Relaxed surfaces of NaAlAs4 (Pnma)

Miller indices refer to the conventional cell with roughly a = 9.3 Å, b = 3.8 Å, c = 15.9 Å. A slab's termination, or an adsorbate's site, needn't be the most stable one. Unless it was free, the lattice is the bulk crystal's, which may come from another functional.

A (001) slab (4 Al, 16 As and 4 Na atoms), relaxed in r2SCAN+rVV10 with the first 12 atoms held:
24
Lattice="3.7289 0 0 0 9.4092 0 0 0 30.2186" pbc="T T F"
Al 2.797 7.688 11.722
As 0.932 6.234 12.317
Na 0.932 3.101 12.86
As 2.797 0.361 13.095
As 0.932 9.049 14.602
Na 2.797 6.308 14.837
As 2.797 3.175 15.381
Al 0.932 1.721 15.976
As 0.932 5.843 17.285
As 2.797 4.209 17.612
As 2.797 8.913 18.057
As 0.932 1.139 18.383
As 0.932 1.395 7.327
Al 2.797 2.485 8.324
As 2.797 8.14 9.258
As 0.932 0.347 9.648
As 0.932 5.236 10.079
As 2.797 3.62 10.478
Al 0.932 6.449 19.688
As 2.797 7.915 20.312
Na 2.797 2.096 20.583
As 0.932 4.381 21.075
As 2.797 4.638 22.711
Na 0.932 7.015 22.673

A (101) slab (8 Al, 32 As and 8 Na atoms), relaxed in r2SCAN+rVV10:
48
Lattice="3.7289 0 0 0 18.5118 0 0 0 29.9491" pbc="T T F"
As 0.932 17.99 7.3
As 2.797 3.294 7.458
Al 2.797 0.906 8.149
Na 2.797 8.419 8.176
As 2.797 12.315 8.571
Na 2.797 16.16 8.891
As 0.932 3.758 9.047
As 0.932 6.223 8.973
As 0.932 13.612 9.467
As 0.932 9.691 10.258
Al 2.797 6.406 10.532
As 2.797 0.842 10.706
As 0.932 17.71 10.953
Al 0.932 11.912 11.325
As 2.797 8.688 11.602
As 2.797 4.707 12.301
As 2.797 14.627 12.587
As 2.797 12.184 12.874
Na 0.932 2.372 12.996
Al 0.932 17.578 13.437
As 0.932 5.838 13.519
Na 0.932 9.915 14.1
As 0.932 15.198 14.148
As 2.797 0.305 14.389
As 0.932 4.477 15.56
As 2.797 8.096 15.801
Na 2.797 13.38 15.849
As 2.797 17.457 16.43
Al 2.797 5.716 16.512
Na 2.797 2.41 16.953
As 0.932 11.111 17.075
As 0.932 8.667 17.362
As 0.932 0.076 17.648
As 0.932 14.606 18.347
Al 2.797 11.383 18.624
As 2.797 5.584 18.996
As 0.932 3.941 19.243
Al 0.932 16.889 19.417
As 2.797 13.603 19.691
As 2.797 9.683 20.482
As 2.797 1.024 20.902
As 2.797 17.071 20.976
Na 0.932 7.134 21.058
As 0.932 10.98 21.378
Al 0.932 3.877 21.8
Na 0.932 14.875 21.773
As 0.932 1.488 22.491
As 2.797 5.305 22.649

A (001) slab (8 Al, 32 As and 8 Na atoms), relaxed in r2SCAN+rVV10 with the first 24 atoms held:
48
Lattice="7.4578 0 0 0 9.4092 0 0 0 30.7622" pbc="T T F"
Al 2.797 7.688 12.266
Al 6.526 7.688 12.266
As 0.932 6.234 12.86
As 4.661 6.234 12.86
Na 0.932 3.101 13.404
Na 4.661 3.101 13.404
As 2.797 0.361 13.639
As 6.526 0.361 13.639
As 0.932 9.049 15.146
As 4.661 9.049 15.146
Na 2.797 6.308 15.381
Na 6.526 6.308 15.381
As 2.797 3.175 15.925
As 6.526 3.175 15.925
Al 0.932 1.721 16.519
Al 4.661 1.721 16.519
As 0.932 5.843 17.829
As 4.661 5.843 17.829
As 2.797 4.209 18.156
As 6.526 4.209 18.156
As 2.797 8.913 18.6
As 6.526 8.913 18.6
As 0.932 1.139 18.927
As 4.661 1.139 18.927
Na 4.661 7.939 7.604
As 0.932 1.419 7.741
As 4.661 1.464 7.874
Al 2.744 2.405 8.938
Al 6.578 2.405 8.938
As 2.793 8.103 9.823
As 6.529 8.103 9.823
As 0.932 0.395 10.053
As 4.661 0.395 10.186
As 0.932 5.309 10.595
As 4.661 5.294 10.591
As 2.786 3.659 10.994
As 6.536 3.659 10.994
Al 0.932 6.492 20.201
Al 4.661 6.497 20.271
As 2.794 7.931 20.859
As 6.528 7.931 20.859
Na 2.813 1.879 21.215
Na 6.509 1.879 21.215
As 0.932 4.308 21.438
As 4.661 4.355 21.525
As 2.772 4.36 23.081
As 6.55 4.36 23.081
Na 0.932 6.791 23.261

A (103) slab (12 Al, 48 As and 12 Na atoms), relaxed in r2SCAN+rVV10 with the first 26 atoms held:
72
Lattice="3.7289 0 0 0 32.4185 0 0 0 28.5565" pbc="T T F"
Na 2.797 13.995 11.892
Na 0.932 10.231 12.037
Al 0.932 24.678 12.349
As 2.797 26.236 12.547
As 2.797 4.795 13.04
As 2.797 21.724 13.071
Al 0.932 18.753 13.273
As 0.932 16.266 13.445
As 0.932 6.379 13.559
Na 2.797 29.232 13.614
As 2.797 0.684 13.8
As 0.932 12.691 14.051
As 0.932 22.987 14.16
As 2.797 9.431 14.397
As 2.797 19.727 14.505
As 0.932 31.734 14.757
Na 0.932 3.187 14.943
As 2.797 26.04 14.998
As 2.797 16.153 15.112
Al 2.797 13.665 15.284
As 0.932 10.694 15.485
As 0.932 27.624 15.517
As 0.932 6.182 16.01
Al 2.797 7.74 16.207
Na 2.797 22.188 16.519
Na 0.932 18.424 16.664
Na 0.932 1.93 7.837
As 2.797 18.155 7.845
As 2.797 13.344 8.215
Al 0.932 16.723 8.261
As 2.797 28.839 8.255
As 0.932 7.848 8.564
Al 0.932 10.255 8.891
As 2.797 24.898 8.901
As 0.932 30.288 8.929
As 0.932 4.371 9.409
As 0.932 14.578 9.384
Na 2.797 21.46 9.547
As 2.797 11.471 9.808
As 2.797 1.149 9.891
As 0.932 23.776 10.039
As 2.797 7.882 10.257
As 2.797 17.853 10.344
Na 0.932 27.365 10.266
Al 2.797 5.364 10.605
As 0.932 2.448 10.943
As 0.932 19.474 10.917
As 0.932 30.302 11.436
Al 2.797 31.831 11.644
Al 0.932 0.587 16.912
As 2.797 2.116 17.12
As 2.797 12.944 17.64
As 2.797 29.97 17.613
Al 0.932 27.055 17.952
As 0.932 14.566 18.213
Na 2.797 5.054 18.29
As 0.932 24.536 18.299
As 2.797 8.642 18.517
As 0.932 20.948 18.749
As 0.932 31.27 18.665
Na 0.932 10.958 19.01
As 2.797 28.047 19.147
As 2.797 17.841 19.172
As 2.797 2.131 19.627
As 0.932 7.52 19.656
Al 2.797 22.163 19.665
As 2.797 24.57 19.992
As 0.932 3.579 20.301
Al 2.797 15.696 20.295
As 0.932 19.074 20.342
As 0.932 14.263 20.711
Na 2.797 30.488 20.719

A (102) slab (16 Al, 64 As and 16 Na atoms), relaxed in r2SCAN+rVV10 with the first 32 atoms held:
96
Lattice="7.4578 0 0 0 24.6635 0 0 0 26.4201" pbc="T T F"
As 2.797 1.351 10.977
As 6.526 1.351 10.977
As 2.797 4.976 11.052
As 6.526 4.976 11.052
As 0.932 8.243 11.324
As 4.661 8.243 11.324
Na 2.797 14.479 11.96
Na 6.526 14.479 11.96
As 2.797 11.084 12.72
As 6.526 11.084 12.72
Na 0.932 3.29 12.928
Na 4.661 3.29 12.928
As 2.797 18.246 12.868
As 6.526 18.246 12.868
As 2.797 22.426 12.893
As 6.526 22.426 12.893
Na 2.797 7.015 13.492
Na 6.526 7.015 13.492
As 0.932 12.542 13.527
As 4.661 12.542 13.527
As 0.932 16.722 13.552
As 4.661 16.722 13.552
As 0.932 23.885 13.7
As 4.661 23.885 13.7
Na 0.932 20.49 14.46
Na 4.661 20.49 14.46
As 2.797 2.062 15.096
As 6.526 2.062 15.096
As 0.932 5.329 15.368
As 4.661 5.329 15.368
As 0.932 8.954 15.443
As 4.661 8.954 15.443
As 1.553 8.831 7.424
As 4.041 8.83 7.423
As 1.526 6.249 7.571
As 4.066 6.248 7.571
As 0.229 15.962 7.712
As 5.361 15.974 7.712
Na 2.804 24.65 7.895
Na 6.519 24.652 7.895
As 2.8 19.557 8.848
Na 0.87 13.287 8.907
Na 4.727 13.295 8.913
As 6.526 19.544 8.898
As 0.933 22.814 9.259
As 4.661 22.814 9.305
As 0.935 1.956 9.378
As 4.658 1.955 9.377
Al 0.971 4.54 9.578
Al 4.622 4.541 9.577
Al 1.032 9.987 9.646
Al 4.561 9.987 9.646
As 6.525 7.207 10.039
As 0.884 16.053 10.031
As 4.715 16.064 10.032
As 2.797 7.137 10.086
As 6.525 11.41 10.164
As 0.944 20.541 10.205
As 4.652 20.53 10.218
As 2.797 11.598 10.276
Al 2.795 17.596 10.345
Al 6.533 17.632 10.482
Al 2.779 23.503 10.691
Al 6.544 23.499 10.692
Al 0.922 11.44 15.72
Al 4.671 11.438 15.718
Al 4.655 17.347 15.941
As 4.661 23.205 15.984
Al 0.933 17.376 16.081
As 2.784 14.442 16.182
As 6.535 14.439 16.188
As 0.931 23.383 16.155
As 0.932 3.1 16.414
As 4.661 3.128 16.395
As 2.841 18.919 16.393
As 6.475 18.913 16.392
Al 2.905 0.109 16.628
Al 6.415 0.109 16.629
Al 6.581 5.949 16.835
Al 2.742 5.953 16.835
As 2.809 8.454 17.031
As 6.514 8.45 17.027
As 2.795 12.161 17.097
As 6.526 12.163 17.122
As 4.658 15.419 17.505
As 0.932 15.403 17.557
Na 2.831 21.71 17.664
Na 6.49 21.7 17.656
Na 0.934 10.33 18.569
Na 4.657 10.379 18.573
As 3.498 18.997 18.707
As 5.825 18.985 18.707
As 3.52 0.443 19.028
As 5.797 0.448 19.028
As 2.062 5.481 19.205
As 7.259 5.478 19.205
